Relaxed structures from a DFT study of AlH3 adsorbed on Al/Co-terminated CoAl(110)

They can include metastable forms and reference structures, such as a clean host or a free molecule. Learned potentials proposed many of the starting structures, and made any amorphous part.

A slab (Al33Co32H3), relaxed in rev-vdW-DF2 with the first 32 atoms held:
68
Lattice="9.8332 0 0 -3.2777 9.2708 0 0 0 22.5" pbc="T T F"
Al 0 0 6
Co 2.458 0 6
Al 4.917 0 6
Co 7.375 0 6
Co -0.819 2.318 6
Al 1.639 2.318 6
Co 4.097 2.318 6
Al 6.555 2.318 6
Al -1.639 4.635 6
Co 0.819 4.635 6
Al 3.278 4.635 6
Co 5.736 4.635 6
Co -2.458 6.953 6
Al 0 6.953 6
Co 2.458 6.953 6
Al 4.917 6.953 6
Co 0.819 1.159 8.007
Al 3.278 1.159 8.007
Co 5.736 1.159 8.007
Al 8.194 1.159 8.007
Al 0 3.477 8.007
Co 2.458 3.477 8.007
Al 4.917 3.477 8.007
Co 7.375 3.477 8.007
Co -0.819 5.794 8.007
Al 1.639 5.794 8.007
Co 4.097 5.794 8.007
Al 6.555 5.794 8.007
Al -1.639 8.112 8.007
Co 0.819 8.112 8.007
Al 3.278 8.112 8.007
Co 5.736 8.112 8.007
Co 2.438 0.011 10.007
Co -0.803 2.303 10.007
Al 1.639 2.318 10.035
Co 4.081 2.333 10.007
Al 6.556 2.318 10.007
Co 0.839 4.625 10.007
Al 3.282 4.642 10.027
Co 5.729 4.637 9.996
Al 8.187 4.641 10.011
Co 2.462 6.947 9.996
Al 0 6.953 10.007
Al 4.917 6.953 10.025
Co 7.371 6.959 9.996
Al 1.646 9.266 10.01
Co 4.104 9.269 9.996
Al 6.551 9.265 10.027
Co 5.758 1.159 11.93
Co 7.353 3.477 11.93
Co -0.827 5.815 11.93
Co 0.827 8.091 11.93
Al 3.341 1.114 12.046
Al -0.064 3.522 12.047
Co 4.101 5.799 11.953
Co 5.732 8.107 11.953
Co 0.81 1.145 12.08
Al 8.178 1.177 12.119
Co 2.468 3.49 12.08
Al 4.932 3.458 12.119
Al 1.616 5.803 12.119
Al 6.561 5.791 12.144
Al -1.617 8.103 12.119
Al 3.272 8.116 12.143
H 0.517 0.722 13.523
H 2.77 3.908 13.522
Al 1.639 2.318 13.931
H 1.639 2.318 15.513

A slab (Al33Co32H3), relaxed in rev-vdW-DF2 with the first 32 atoms held:
68
Lattice="9.8332 0 0 -3.2777 9.2708 0 0 0 22.5" pbc="T T F"
Al 0 0 6
Co 2.458 0 6
Al 4.917 0 6
Co 7.375 0 6
Co -0.819 2.318 6
Al 1.639 2.318 6
Co 4.097 2.318 6
Al 6.555 2.318 6
Al -1.639 4.635 6
Co 0.819 4.635 6
Al 3.278 4.635 6
Co 5.736 4.635 6
Co -2.458 6.953 6
Al 0 6.953 6
Co 2.458 6.953 6
Al 4.917 6.953 6
Co 0.819 1.159 8.007
Al 3.278 1.159 8.007
Co 5.736 1.159 8.007
Al 8.194 1.159 8.007
Al 0 3.477 8.007
Co 2.458 3.477 8.007
Al 4.917 3.477 8.007
Co 7.375 3.477 8.007
Co -0.819 5.794 8.007
Al 1.639 5.794 8.007
Co 4.097 5.794 8.007
Al 6.555 5.794 8.007
Al -1.639 8.112 8.007
Co 0.819 8.112 8.007
Al 3.278 8.112 8.007
Co 5.736 8.112 8.007
Co 2.45 0.005 9.997
Co -0.81 2.314 9.992
Al 1.638 2.313 10.021
Co 4.095 2.337 10.032
Al 6.563 2.312 10.015
Al -1.637 4.64 10
Co 0.834 4.625 10.004
Al 3.28 4.64 10.035
Co 5.731 4.628 10.018
Al -0.006 6.956 10.014
Co 2.456 6.959 9.988
Al 4.917 6.954 10.009
Co 7.368 6.954 10
Al 1.633 9.269 10.002
Co 4.097 9.265 9.996
Al 6.55 9.266 10.022
Co 5.734 1.119 11.916
Co 0.805 1.153 11.938
Co 7.417 3.489 11.913
Co -0.844 5.794 11.929
Co 0.804 8.136 11.934
Co 5.714 8.098 11.947
Co 2.413 3.484 12.033
Co 4.074 5.806 11.955
Al 3.28 1.171 12.109
Al 8.183 1.155 12.121
Al -0.006 3.498 12.131
Al 1.606 5.836 12.09
Al -1.652 8.105 12.138
Al 5.002 3.438 12.223
Al 6.528 5.787 12.159
Al 3.262 8.089 12.171
H 2.34 3.081 13.514
H 4.855 3.514 14.015
Al 3.478 4.592 13.972
H 3.07 4.953 15.462
